Relaxed surfaces of Li3MnI6O18 (P-1)

Miller indices refer to the conventional cell with roughly a = 6.5 Å, b = 6.8 Å, c = 9.6 Å, alpha = 72.0°, beta = 74.0°, gamma = 82.0°. A slab's termination, or an adsorbate's site, needn't be the most stable one. Unless it was free, the lattice is the bulk crystal's, which may come from another functional.

A (112) slab (36 I, 18 Li, 6 Mn and 108 O atoms), relaxed in r2SCAN with the first 92 atoms held:
168
Lattice="9.1257 0 0 -0.7197 22.0791 0 0 0 29.0646" pbc="T T F"
Li 6.66 0.032 11.434
O 2.275 6.98 11.431
Li 6.3 11.071 11.434
O 1.915 18.019 11.431
O 2.327 3.697 11.616
O 1.967 14.737 11.616
I 6.554 6.25 11.664
I 6.194 17.289 11.664
O 5.122 3.752 12.047
O 4.762 14.791 12.047
I 0.701 3.058 12.165
I 0.341 14.097 12.165
O 7.065 1.759 12.426
O 6.705 12.799 12.426
I 3.62 0.14 12.527
I -0.141 8.985 12.55
O 7.416 9.844 12.474
I 3.26 11.18 12.527
I -0.501 20.025 12.55
O 7.056 20.883 12.474
O 4.828 10.321 12.603
O 4.468 21.36 12.603
O 5.54 7.366 12.651
O 5.18 18.405 12.651
I 2.777 6.067 12.912
I 2.418 17.107 12.912
O 7.482 5.373 13.03
O 7.122 16.413 13.03
I 6.05 2.876 13.413
I 5.691 13.915 13.413
O 1.151 5.428 13.461
O 0.792 16.468 13.461
O 1.204 2.146 13.646
Li 5.944 9.093 13.643
O 0.844 13.185 13.646
Li 5.584 20.133 13.643
O 0.601 10.21 13.708
O 0.241 21.25 13.708
O 4.68 1.795 13.949
O 8.525 7.843 13.929
O 4.32 12.835 13.949
O 8.165 18.882 13.929
O 2.98 7.413 14.098
O 2.62 18.452 14.098
Li 8.66 0.483 14.532
Mn 8.48 6.003 14.532
Li 8.3 11.523 14.532
Mn 8.121 17.042 14.532
O 4.855 4.593 14.967
O 4.495 15.633 14.967
O 8.436 4.163 15.135
O 3.155 10.21 15.115
O 8.076 15.203 15.135
O 2.795 21.25 15.115
O 7.234 1.796 15.357
Li 1.891 2.912 15.421
O 6.631 9.86 15.418
O 6.875 12.835 15.357
Li 1.531 13.952 15.421
O 6.271 20.9 15.418
O 6.684 6.578 15.603
O 6.324 17.617 15.603
I 1.785 9.13 15.651
I 1.425 20.17 15.651
O 0.353 6.633 16.034
O -0.007 17.672 16.034
I 5.058 5.939 16.153
I 4.698 16.978 16.153
O 2.295 4.64 16.414
O 1.936 15.679 16.414
I 4.575 0.826 16.538
O 3.007 1.685 16.462
I 7.976 3.021 16.515
I 4.215 11.866 16.538
O 2.647 12.724 16.462
I 7.617 14.06 16.515
O 0.419 2.162 16.591
O 0.77 10.247 16.638
O 0.059 13.202 16.591
O 0.411 21.286 16.638
I 7.134 8.948 16.9
I 6.774 19.987 16.9
O 2.713 8.254 17.018
O 2.353 19.293 17.018
I 1.281 5.756 17.401
O 5.508 8.309 17.449
I 0.921 16.796 17.401
O 5.148 19.348 17.449
Li 1.535 0.935 17.631
O 5.561 5.026 17.634
Li 1.175 11.974 17.631
O 5.201 16.066 17.634
O 3.377 4.343 6.992
O 3.017 15.382 6.992
I 2.199 3.232 7.756
I 1.84 14.271 7.756
O 6.602 4.977 8.155
O 6.242 16.017 8.155
I 4.363 6.219 8.598
O 2.71 6.914 8.59
I 4.003 17.258 8.598
O 2.351 17.954 8.591
O 1.101 4.323 8.671
O 0.742 15.362 8.672
O 3.172 2.355 9.02
I 7.409 3.589 8.976
O 2.813 13.395 9.02
I 7.05 14.628 8.976
O 5.998 2.592 9.507
O 5.638 13.631 9.507
Li 1.672 5.853 9.849
O 5.078 7.408 9.777
Li 1.312 16.892 9.849
O 4.718 18.447 9.777
O 4.019 4.908 9.863
O 3.659 15.947 9.863
O 7.963 4.401 10.486
O 7.603 15.441 10.486
Mn 4.135 3.053 10.565
Mn 3.775 14.093 10.565
Li 3.504 8.393 10.818
Li 3.144 19.433 10.818
O 0.538 1.737 10.969
O 0.178 12.777 10.969
O 7.905 7.346 11.143
O 7.545 18.386 11.143
O 4.221 1.26 11.157
O 3.862 12.3 11.157
O 2.491 9.94 11.45
O 2.131 20.98 11.45
O 5.344 2.066 17.615
O 4.984 13.105 17.615
O -0.07 4.66 17.921
O 3.614 10.746 17.908
O -0.429 15.699 17.921
O 3.254 21.785 17.908
O 7.297 10.269 18.096
O 6.937 21.308 18.096
Li 4.331 3.612 18.246
Li 3.971 14.652 18.246
Mn 3.7 8.953 18.5
Mn 3.34 19.992 18.5
O -0.128 7.604 18.579
O -0.488 18.644 18.579
Li 6.163 6.153 19.216
O 3.816 7.098 19.201
Li 5.803 17.193 19.216
O 3.457 18.137 19.201
O 2.757 4.598 19.288
O 2.397 15.638 19.288
O 1.837 9.414 19.557
O 1.477 20.453 19.557
O 4.663 9.651 20.045
O 4.303 20.69 20.045
I 0.426 8.417 20.089
I 0.066 19.456 20.089
O 6.734 7.683 20.393
O 6.374 18.723 20.393
O 5.125 5.091 20.474
I 3.472 5.787 20.467
O 4.765 16.131 20.474
I 3.113 16.827 20.467
O 1.233 7.029 20.91
O 0.874 18.068 20.91
I 5.636 8.774 21.309
I 5.276 19.814 21.309
O 4.458 7.663 22.073
O 4.099 18.703 22.072

A (1-10) slab (36 I, 18 Li, 6 Mn and 108 O atoms), relaxed in r2SCAN with the first 80 atoms held:
168
Lattice="9.8473 0 0 -3.1006 17.8985 0 0 0 29.2906" pbc="T T F"
O 8.352 0.595 11.445
O 1.878 9.544 11.445
O 0.892 2.284 11.699
O 4.266 11.233 11.699
O 5.331 4.331 11.833
O 3.558 7.099 11.784
O -1.143 13.28 11.833
O 6.932 16.049 11.784
I 8.709 6.374 12.084
I 2.235 15.324 12.084
Li 2.69 1.47 12.187
Li 6.063 10.419 12.187
Li 5.416 7.525 12.545
Li -1.058 16.474 12.545
I 9.244 2.62 12.648
I 2.77 11.569 12.648
O 4.547 1.895 12.948
O 2.774 4.664 12.899
O 7.921 10.844 12.948
O 6.148 13.613 12.899
O 7.214 6.711 13.033
O 0.74 15.66 13.033
O -0.246 8.4 13.287
O 3.127 17.349 13.287
I 5.192 3.507 13.463
I -1.282 12.456 13.463
O 2.12 0.191 13.649
O -0.048 4.14 13.585
O 5.493 9.14 13.649
O 3.326 13.089 13.585
O 6.931 3.114 13.742
O 0.457 12.063 13.742
O 9.385 1.444 14.037
O 2.911 10.394 14.037
I 1.377 8.093 14.101
I 4.751 17.042 14.101
Li 4.732 0.045 14.645
Mn 1.495 4.52 14.645
O 0.909 6.363 14.558
Li 8.106 8.994 14.645
Mn 4.869 13.469 14.645
O 4.283 15.313 14.558
O 2.082 2.676 14.733
O 5.455 11.626 14.733
I 1.614 0.947 15.19
I 4.987 9.896 15.19
O 3.453 7.595 15.253
O 6.827 16.544 15.253
O 5.907 5.926 15.549
O -0.567 14.875 15.549
O 0.871 8.849 15.642
O 4.244 17.798 15.642
O 3.039 4.899 15.705
O 6.412 13.849 15.705
I 7.646 5.532 15.828
I 1.172 14.482 15.828
O 3.237 0.64 16.004
O 6.61 9.589 16.004
O 5.625 2.329 16.257
O 8.291 7.145 16.342
O -0.849 11.278 16.257
O 1.817 16.094 16.342
O 0.217 4.376 16.392
O 3.59 13.325 16.392
I 3.594 6.42 16.643
I 6.967 15.369 16.643
Li 7.422 1.515 16.746
Li 0.949 10.464 16.746
Li 0.301 7.57 17.104
Li 3.674 16.519 17.104
I 4.13 2.665 17.206
I 7.503 11.614 17.206
O 9.28 1.94 17.507
O 7.507 4.709 17.458
O 2.806 10.889 17.507
O 1.033 13.658 17.458
O 2.099 6.756 17.592
O 5.472 15.705 17.592
O 4.487 8.445 17.845
O -1.987 17.394 17.845
O 0.934 3.835 6.807
O 4.308 12.784 6.807
O 6.277 2.408 7.163
O -0.197 11.357 7.163
Li 7.919 1.658 7.871
I 4.684 2.691 7.94
Li 1.445 10.607 7.871
I -1.79 11.64 7.94
O -0.183 2.033 8.637
I 0.719 3.623 8.553
O 3.191 10.982 8.637
I 4.092 12.572 8.553
O 4.745 8.393 8.801
O -1.729 17.343 8.801
O 7.356 0.191 8.997
O 5.11 4.16 8.959
O 0.883 9.141 8.997
O -1.363 13.11 8.959
O 2.382 3.161 9.125
O 5.755 12.11 9.125
O 4.627 1.351 9.155
O 8.001 10.3 9.155
I 6.335 8.024 9.523
I -0.139 16.973 9.523
Li 0.211 0.615 9.985
Li 3.585 9.564 9.985
O 7.139 2.656 10.144
O 6.003 6.279 10.062
O 0.665 11.605 10.144
O -0.471 15.229 10.062
Mn 6.533 4.462 10.217
Mn 0.059 13.411 10.217
I 6.776 0.853 10.54
I 0.302 9.802 10.54
O -1.258 7.541 10.702
O 2.115 16.49 10.702
O 1.205 5.9 10.931
O 4.579 14.849 10.931
O 8.154 4.854 11.103
O 6.032 8.813 11.102
O 1.68 13.803 11.103
O -0.442 17.762 11.102
I 2.929 5.497 11.266
I 6.302 14.446 11.266
I 0.062 3.543 18.024
I 3.435 12.492 18.024
O 6.807 0.226 18.188
O 4.684 4.186 18.187
O 0.333 9.176 18.188
O -1.79 13.135 18.187
O 1.786 3.14 18.359
O 5.159 12.089 18.359
O 4.249 1.499 18.589
O 7.623 10.448 18.589
I 6.062 8.187 18.75
I -0.412 17.136 18.75
Mn 6.305 4.578 19.073
O 5.699 6.384 19.147
Mn -0.168 13.527 19.073
O -0.775 15.333 19.147
O 6.836 2.76 19.229
O 0.362 11.709 19.229
Li 2.78 8.425 19.306
Li 6.153 17.375 19.306
I 6.503 1.016 19.767
I 0.029 9.965 19.767
O 8.211 7.688 20.135
O 1.737 16.638 20.135
O 0.609 5.878 20.166
O 3.982 14.828 20.166
O 7.728 4.879 20.332
O 5.482 8.848 20.294
O 1.254 13.829 20.332
O -0.992 17.797 20.294
O 8.093 0.646 20.489
O 1.619 9.595 20.489
I 2.272 5.416 20.738
O 3.174 7.007 20.654
I 5.645 14.366 20.738
O 6.547 15.956 20.654
I 8.155 6.349 21.351
Li 4.919 7.382 21.419
I 1.681 15.298 21.351
Li -1.555 16.331 21.419
O 6.562 6.632 22.127
O 0.087 15.581 22.127
O 2.057 5.204 22.484
O 5.43 14.154 22.484

A (102) slab (36 I, 18 Li, 6 Mn and 108 O atoms, net moment 1.2 μB), relaxed in r2SCAN with the first 68 atoms held:
168
Lattice="13.7033 0 0 -5.3914 14.0207 0 0 0 27.7309" pbc="T T F"
O 2.038 3.984 11.507
O 8.889 3.984 11.507
O 4.682 5.272 11.491
O 11.533 5.272 11.491
I 0.288 4.411 11.577
I 7.14 4.411 11.577
O -0.378 9.938 11.832
O 6.474 9.938 11.832
Li 3.06 2.264 11.869
Li 9.912 2.264 11.869
O 0.457 7.255 12.141
O 7.309 7.255 12.141
O -3.411 10.659 12.227
O 3.44 10.659 12.227
O -0.408 12.557 12.323
O 6.443 12.557 12.323
I 0.262 0.74 12.415
I 7.114 0.74 12.415
Li -2.433 12.91 12.786
Li 4.419 12.91 12.786
I 0.264 11.058 13.156
I 7.116 11.058 13.156
O -4.457 13.262 13.248
O 2.395 13.262 13.248
O 3.938 1.14 13.344
O 10.789 1.14 13.344
O 0.069 4.543 13.43
O 6.92 4.543 13.43
O 0.904 1.86 13.739
O 7.756 1.86 13.739
Li -2.534 9.534 13.702
Li 4.317 9.534 13.702
I 0.238 7.387 13.994
I 7.09 7.387 13.994
O 2.696 6.526 14.081
O 9.548 6.526 14.081
O -1.512 7.815 14.064
O 5.34 7.815 14.064
O 1.05 9.01 14.193
O 7.902 9.01 14.193
O -1.144 10.901 14.249
O 5.707 10.901 14.249
I 3.811 5.224 14.645
I 10.663 5.224 14.645
O 2.629 3.828 14.713
O 9.48 3.828 14.713
Mn 0.513 3.377 14.877
Mn 7.365 3.377 14.877
O 5.249 2.927 15.041
O 12.1 2.927 15.041
I 4.066 1.53 15.108
I 10.918 1.53 15.108
O -3.221 9.875 15.504
O 3.63 9.875 15.504
O 1.436 11.765 15.56
O 8.288 11.765 15.56
O 5.181 0.228 15.672
O 12.033 0.228 15.672
O -2.854 12.961 15.689
O 3.998 12.961 15.689
I -4.604 13.388 15.759
I 2.248 13.388 15.759
O 0.121 4.894 16.014
O 6.973 4.894 16.014
Li -1.831 11.241 16.051
Li 5.02 11.241 16.051
O 0.957 2.211 16.323
O 7.809 2.211 16.323
O -0.215 8.02 7.055
O 7.884 6.08 7.225
O 1.818 6.171 7.187
O 5.257 7.855 7.315
O 7.837 9.066 7.358
I 6.112 9.49 7.466
I 0.419 9.69 7.487
O 10.081 3.344 7.589
O 3.798 1.084 7.687
Li 3.193 7.555 7.734
O 2.166 9.362 7.812
O 6.352 11.77 7.917
O -0.022 11.92 7.923
O 4.419 3.806 8.014
I 0.255 6.019 8.056
I 6.438 5.779 8.227
O 9.257 0.752 8.305
I 10.683 1.849 8.41
Li 2.786 4.635 8.465
Li 8.737 7.68 8.477
Li 9.208 4.638 8.554
I 4.845 2.147 8.666
O 0.752 4.488 8.913
O 7.184 4.36 9.101
O -0.273 9.607 9.229
O 3.573 6.338 9.251
O 10.107 6.338 9.314
O 5.944 9.533 9.329
Li 2.602 0.553 9.505
O 7.028 6.99 9.548
O 0.574 7.001 9.616
Li 3.099 13.693 9.634
O 6.723 13.915 9.647
I 6.392 12.169 9.717
I -0.305 12.373 9.702
O -2.074 12.806 9.715
O 0.527 13.981 9.748
O 4.531 12.191 10.028
O 3.749 2.105 10.104
O 10.668 2.413 10.105
O 8.908 11.753 10.134
O 2.032 11.704 10.151
O 9.036 8.958 10.303
I -3.599 10.464 10.434
I 3.201 10.384 10.482
O -1.818 8.004 10.667
Mn 0.128 8.485 10.714
Mn 6.636 8.397 10.758
O 1.9 8.938 10.76
I 3.51 6.551 11.049
I 10.586 6.719 11.016
O 4.572 8.028 11.178
O 8.511 0.82 11.294
O 1.66 0.857 11.3
O -0.463 2.785 11.396
O 6.366 2.78 11.4
O 3.912 5.516 16.431
O 10.774 5.52 16.432
O -0.029 7.494 16.483
O 6.816 7.493 16.528
I 9.211 9.544 16.725
I 2.371 9.555 16.738
Li -2.146 7.199 17.079
Li 4.703 7.198 17.08
O 2.973 7.97 17.349
I 0.592 6.036 17.401
I 7.427 6.018 17.42
O 9.833 7.978 17.355
O 6.243 11.029 17.522
O -0.641 11.059 17.56
O -4.826 13.606 17.635
O 2.022 13.599 17.625
Li 4.866 4.299 17.672
Li 11.724 4.325 17.676
O 3.052 1.44 18.026
O 9.904 1.453 18.042
O -3.721 10.622 18.029
O 3.162 10.617 18.031
I 7.524 2.334 18.148
I 0.683 2.359 18.149
O 5.746 2.648 18.117
O 12.613 2.687 18.129
O 1.38 4.001 18.444
O 5.912 5.83 18.365
O -0.917 5.863 18.356
O 8.202 3.983 18.458
I 4.139 0.226 18.808
I 11.004 0.272 18.863
Mn -4.248 12.278 18.897
Mn 2.626 12.28 18.931
O 0.608 9.099 19.067
O 7.442 9.118 19.117
I 6.456 10.594 19.236
I -0.383 10.567 19.256
O -2.497 12.913 19.317
O 4.421 12.919 19.347
O 0.875 11.84 19.732
O 7.735 11.875 19.684
O 4.474 0.878 20.41
O 11.302 0.961 20.458

A (102) slab (36 I, 18 Li, 6 Mn and 108 O atoms, net moment 1 μB), relaxed in r2SCAN with the first 68 atoms held:
168
Lattice="13.7033 0 0 -5.3914 14.0207 0 0 0 27.7309" pbc="T T F"
O 2.038 3.984 11.507
O 8.889 3.984 11.507
O 4.682 5.272 11.491
O 11.533 5.272 11.491
I 0.288 4.411 11.577
I 7.14 4.411 11.577
O -0.378 9.938 11.832
O 6.474 9.938 11.832
Li 3.06 2.264 11.869
Li 9.912 2.264 11.869
O 0.457 7.255 12.141
O 7.309 7.255 12.141
O -3.411 10.659 12.227
O 3.44 10.659 12.227
O -0.408 12.557 12.323
O 6.443 12.557 12.323
I 0.262 0.74 12.415
I 7.114 0.74 12.415
Li -2.433 12.91 12.786
Li 4.419 12.91 12.786
I 0.264 11.058 13.156
I 7.116 11.058 13.156
O -4.457 13.262 13.248
O 2.395 13.262 13.248
O 3.938 1.14 13.344
O 10.789 1.14 13.344
O 0.069 4.543 13.43
O 6.92 4.543 13.43
O 0.904 1.86 13.739
O 7.756 1.86 13.739
Li -2.534 9.534 13.702
Li 4.317 9.534 13.702
I 0.238 7.387 13.994
I 7.09 7.387 13.994
O 2.696 6.526 14.081
O 9.548 6.526 14.081
O -1.512 7.815 14.064
O 5.34 7.815 14.064
O 1.05 9.01 14.193
O 7.902 9.01 14.193
O -1.144 10.901 14.249
O 5.707 10.901 14.249
I 3.811 5.224 14.645
I 10.663 5.224 14.645
O 2.629 3.828 14.713
O 9.48 3.828 14.713
Mn 0.513 3.377 14.877
Mn 7.365 3.377 14.877
O 5.249 2.927 15.041
O 12.1 2.927 15.041
I 4.066 1.53 15.108
I 10.918 1.53 15.108
O -3.221 9.875 15.504
O 3.63 9.875 15.504
O 1.436 11.765 15.56
O 8.288 11.765 15.56
O 5.181 0.228 15.672
O 12.033 0.228 15.672
O -2.854 12.961 15.689
O 3.998 12.961 15.689
I -4.604 13.388 15.759
I 2.248 13.388 15.759
O 0.121 4.894 16.014
O 6.973 4.894 16.014
Li -1.831 11.241 16.051
Li 5.02 11.241 16.051
O 0.957 2.211 16.323
O 7.809 2.211 16.323
O -0.219 8.022 7.053
O 7.886 6.08 7.224
O 1.818 6.174 7.184
O 5.256 7.857 7.312
O 7.838 9.064 7.359
I 6.113 9.49 7.466
I 0.418 9.69 7.487
O 10.083 3.342 7.591
O 3.799 1.086 7.687
Li 3.193 7.556 7.732
O 2.165 9.361 7.811
O 6.346 11.774 7.919
O -0.019 11.922 7.922
O 4.422 3.807 8.012
I 0.256 6.019 8.056
I 6.441 5.778 8.227
O 9.259 0.751 8.305
I 10.685 1.847 8.411
Li 2.789 4.636 8.463
Li 8.739 7.679 8.477
Li 9.213 4.629 8.569
I 4.846 2.148 8.666
O 0.754 4.488 8.91
O 7.186 4.359 9.101
O 3.574 6.338 9.25
O -0.273 9.608 9.229
O 10.104 6.338 9.318
O 5.944 9.533 9.328
Li 2.602 0.555 9.505
O 7.029 6.99 9.548
O 0.579 7.003 9.615
Li 3.094 13.694 9.632
I 6.391 12.17 9.719
I -0.304 12.374 9.7
O -2.072 12.809 9.712
O 6.721 13.917 9.651
O 0.529 13.983 9.747
O 4.53 12.192 10.033
O 3.75 2.108 10.103
O 10.667 2.414 10.105
O 8.908 11.752 10.133
O 2.032 11.706 10.152
O 9.037 8.957 10.303
I -3.599 10.464 10.434
I 3.203 10.386 10.481
O -1.816 8.002 10.664
Mn 0.129 8.486 10.714
Mn 6.638 8.397 10.758
O 1.9 8.94 10.76
I 3.511 6.551 11.048
I 10.587 6.721 11.019
O 4.573 8.028 11.177
O 8.511 0.819 11.295
O 1.659 0.858 11.299
O -0.465 2.786 11.395
O 6.366 2.779 11.4
O 3.913 5.518 16.431
O 10.773 5.518 16.432
O -0.023 7.493 16.489
O 6.809 7.495 16.522
I 2.365 9.55 16.731
I 9.217 9.551 16.732
Li -2.15 7.196 17.085
Li 4.706 7.202 17.074
I 0.589 6.029 17.406
I 7.43 6.025 17.415
O 2.976 7.974 17.351
O 9.831 7.976 17.354
O -0.62 11.04 17.533
O 6.221 11.055 17.552
O -4.829 13.605 17.628
O 2.025 13.6 17.631
Li 4.869 4.306 17.675
Li 11.719 4.319 17.676
O 9.908 1.445 18.04
O 3.047 1.453 18.034
O -3.703 10.624 18.027
O 3.145 10.618 18.033
I 7.532 2.343 18.149
I 0.674 2.351 18.148
O 5.754 2.66 18.129
O 12.603 2.676 18.116
O 1.362 3.997 18.449
O 5.919 5.833 18.366
O -0.926 5.859 18.355
O 8.219 3.988 18.454
I 10.999 0.23 18.818
I 4.142 0.267 18.853
Mn -4.235 12.282 18.916
Mn 2.611 12.277 18.914
O 0.59 9.107 19.094
O 7.46 9.112 19.088
I -0.395 10.583 19.24
I 6.467 10.58 19.253
O -2.457 12.92 19.331
O 4.376 12.917 19.34
O 0.876 11.858 19.704
O 7.732 11.858 19.717
O 11.359 0.892 20.412
O 4.428 0.944 20.455
